Relaxed surfaces of InAs (F-43m)

Miller indices refer to the conventional cell with roughly a = 6.0 Å. A slab's termination, or an adsorbate's site, needn't be the most stable one. Unless it was free, the lattice is the bulk crystal's, which may come from another functional.

A (100) slab with In2 beyond the crystal's formula (As8In10), relaxed in r2SCAN+rVV10:
18
Lattice="6.0825 0 0 0 6.0825 0 0 0 29.5462" pbc="T T F"
As 1.236 1.327 8.404
In 5.499 5.602 9.056
In 2.892 0.213 10.126
In 0.115 2.99 10.111
As 4.519 1.681 11.702
As 1.565 4.611 11.701
In 6.072 0.095 13.173
In 3.043 3.148 13.327
As 1.521 1.566 14.773
As 4.562 4.716 14.773
In 6.081 3.148 16.219
In 3.052 0.095 16.373
As 4.605 1.681 17.845
As 1.477 4.611 17.845
In 0.15 0.213 19.42
In 2.927 2.99 19.435
In 3.624 5.602 20.49
As 1.805 1.327 21.143

A (100) slab with As2 beyond the crystal's formula (As10In8), relaxed in r2SCAN+rVV10:
18
Lattice="6.0825 0 0 0 6.0825 0 0 0 29.5462" pbc="T T F"
As 2.844 3.5 8.833
In 0.814 5.485 8.875
As 1.579 1.828 10.124
As 4.491 4.739 10.177
In 3.093 0.337 11.727
In 6.015 3.186 11.727
As 1.513 4.801 13.146
As 4.569 1.744 13.352
In 0 0.134 14.773
In 3.041 3.371 14.773
As 1.513 1.744 16.195
As 4.569 4.801 16.4
In 2.99 0.337 17.819
In 0.067 3.186 17.819
As 4.504 1.828 19.422
As 1.592 4.739 19.369
As 3.238 3.5 20.713
In 5.269 5.485 20.671

A (100) slab with As2 beyond the crystal's formula (As10In8, net moment 1.6 μB), relaxed in r2SCAN+rVV10:
18
Lattice="6.0825 0 0 0 6.0825 0 0 0 29.5462" pbc="T T F"
In 0.771 5.52 8.772
As 2.818 3.515 8.865
As 1.57 1.808 10.149
As 4.504 4.74 10.195
In 3.094 0.322 11.732
In 6.021 3.185 11.734
As 1.515 4.796 13.157
As 4.569 1.74 13.35
In 0 0.137 14.773
In 3.041 3.357 14.773
As 1.513 1.74 16.196
As 4.568 4.796 16.389
In 2.988 0.322 17.814
In 0.061 3.185 17.812
As 4.513 1.808 19.397
As 1.578 4.74 19.351
As 3.264 3.515 20.682
In 5.311 5.52 20.775

A (100) slab with In3 beyond the crystal's formula (As3In6), relaxed in r2SCAN+rVV10:
9
Lattice="4.301 0 0 0 4.301 0 0 0 29.5462" pbc="T T F"
In 0 0 9.111
In 2.15 2.15 9.902
As 2.15 0 11.657
In 0 0 13.245
As 0 2.15 14.773
In 2.15 2.15 16.301
As 2.15 0 17.889
In 0 0 19.645
In 2.15 2.15 20.435
